Relaxed crystal structures

K3CuO3 (P42/mnm), relaxed in r2SCAN+U:
{"group": "P4_2/mnm", "cell": {"a": 9.687, "c": 5.199}, "sites": [["Cu", "4f", 0.1048, 0.1048, 0], ["K", "4f", 0.3583, 0.3583, 0], ["K", "8i", 0.3788, 0.8578, 0], ["O", "4g", 0.0893, 0.9107, 0], ["O", "8i", 0.294, 0.1009, 0]]}

K3CuO3 (P-1), relaxed in r2SCAN+U:
{"group": "P-1", "cell": {"a": 5.991, "b": 6.586, "c": 6.682, "alpha": 79.58, "beta": 89.23, "gamma": 66.58}, "sites": [["K", "2i", 0.1945, 0.0944, 0.058], ["K", "2i", 0.2009, 0.4683, 0.656], ["K", "2i", 0.2628, 0.9474, 0.5823], ["Cu", "2i", 0.3367, 0.5138, 0.1609], ["O", "2i", 0.1287, 0.7435, 0.2815], ["O", "2i", 0.2726, 0.2954, 0.3312], ["O", "2i", 0.4396, 0.7025, 0.9716]]}

Cu2Si2O5 (I4/mmm), relaxed in r2SCAN+U:
{"group": "I4/mmm", "cell": {"a": 12.36, "c": 7.84}, "sites": [["Cu", "16k", 0.105, 0.605, 0.25], ["Si", "16n", 0, 0.1723, 0.2053], ["O", "8i", 0.1805, 0, 0], ["O", "16m", 0.1076, 0.1076, 0.2654], ["O", "16n", 0, 0.2915, 0.2889]]}

K5CuO4 (P21/c), relaxed in r2SCAN+U:
{"group": "P2_1/c", "cell": {"a": 6.923, "b": 10.091, "c": 5.777, "beta": 114.81}, "sites": [["Cu", "2a", 0, 0, 0], ["K", "2d", 0.5, 0, 0.5], ["K", "4e", -0.0924, 0.3243, -0.0536], ["K", "4e", 0.3696, 0.1532, 0.9389], ["O", "4e", 0.1624, 0.1319, 0.2305], ["O", "4e", 0.255, 0.9145, 0.0319]]}

K5CuO4 (Cccm), relaxed in r2SCAN+U:
{"group": "Cccm", "cell": {"a": 5.984, "b": 18.937, "c": 7.042}, "sites": [["Cu", "4c", 0, 0, 0], ["K", "4b", 0, 0.5, 0.25], ["K", "8h", 0, 0.1301, 0.25], ["K", "8h", 0, 0.3177, 0.25], ["O", "8l", 0.2313, 0.0664, 0], ["O", "8l", 0.3327, 0.2797, 0.5]]}

K5CuO4 (C2/c), relaxed in r2SCAN+U:
{"group": "C2/c", "cell": {"a": 18.086, "b": 6.164, "c": 7.075, "beta": 86.44}, "sites": [["Cu", "4a", 0, 0, 0], ["K", "4e", 0, 0.4951, 0.25], ["K", "8f", 0.1438, -0.0378, 0.2087], ["K", "8f", 0.3287, -0.045, 0.3627], ["O", "8f", 0.069, 0.2238, -0.0111], ["O", "8f", 0.2731, 0.249, 0.5846]]}

K5CuO4 (Cc), relaxed in r2SCAN+U:
{"group": "Cc", "cell": {"a": 18.009, "b": 6.127, "c": 7.05, "beta": 94.55}, "sites": [["K", "4a", 0, 0.0105, 0], ["K", "4a", 0.132, 0.4384, 0.569], ["K", "4a", 0.1787, 0.0985, 0.1988], ["K", "4a", 0.3315, 0.503, 0.4794], ["K", "4a", 0.3446, 0.0043, 0.9793], ["Cu", "4a", 0.4857, 0.0155, 0.2593], ["O", "4a", 0.0557, 0.2941, 0.2685], ["O", "4a", 0.2167, 0.2507, 0.8783], ["O", "4a", 0.2627, 0.2492, 0.7095], ["O", "4a", 0.4161, 0.2426, 0.2431]]}

K5CuO4 (Cc), relaxed in r2SCAN+U:
{"group": "Cc", "cell": {"a": 18.643, "b": 5.782, "c": 7.981, "beta": 95}, "sites": [["K", "4a", 0, 0.001, 0], ["K", "4a", 0.137, 0.5136, 0.5261], ["K", "4a", 0.171, -0.0078, 0.2625], ["K", "4a", 0.3209, 0.532, 0.6887], ["K", "4a", 0.3669, 0.0179, 0.9716], ["Cu", "4a", 0.5014, 0.0037, 0.2551], ["O", "4a", 0.0692, 0.2793, 0.2699], ["O", "4a", 0.2367, 0.161, 0.0361], ["O", "4a", 0.2592, 0.3199, 0.9031], ["O", "4a", 0.4326, 0.2261, 0.2416]]}

K5CuO4 (P212121), relaxed in r2SCAN+U:
{"group": "P2_12_12_1", "cell": {"a": 10.006, "b": 10.325, "c": 8.857}, "sites": [["Cu", "4a", 0.0862, 0.1285, 0.0811], ["O", "4a", 0.1884, 0.2496, 0.1675], ["O", "4a", 0.9811, -0.0003, 1.0103], ["O", "4a", 0.5144, 0.4617, 0.4243], ["O", "4a", 0.4024, 0.3856, 0.496], ["K", "4a", 0.4176, 0.3351, 0.2079], ["K", "4a", 0.2338, 0.4106, 0.9202], ["K", "4a", 0.116, 0.2644, 0.4633], ["K", "4a", 0.5044, 0.0674, 0.8172], ["K", "4a", 0.8407, 0.4523, 0.7133]]}

K5CuO4 (P-1), relaxed in r2SCAN+U:
{"group": "P-1", "cell": {"a": 6.091, "b": 8.522, "c": 8.734, "alpha": 92.84, "beta": 108.12, "gamma": 109.52}, "sites": [["K", "2i", 0.0037, 0.3342, 0.386], ["K", "2i", 0.2025, 0.9201, 0.3794], ["K", "2i", 0.2173, 0.9331, 0.9677], ["K", "2i", 0.4651, 0.3191, 0.2111], ["K", "2i", 0.4662, 0.2684, 0.7826], ["Cu", "2i", 0.0728, 0.4035, 0.9006], ["O", "2i", 0.038, 0.4144, 0.1067], ["O", "2i", 0.1118, 0.4088, 0.7], ["O", "2i", 0.1464, 0.2138, 0.924], ["O", "2i", 0.4038, 0.9432, 0.714]]}
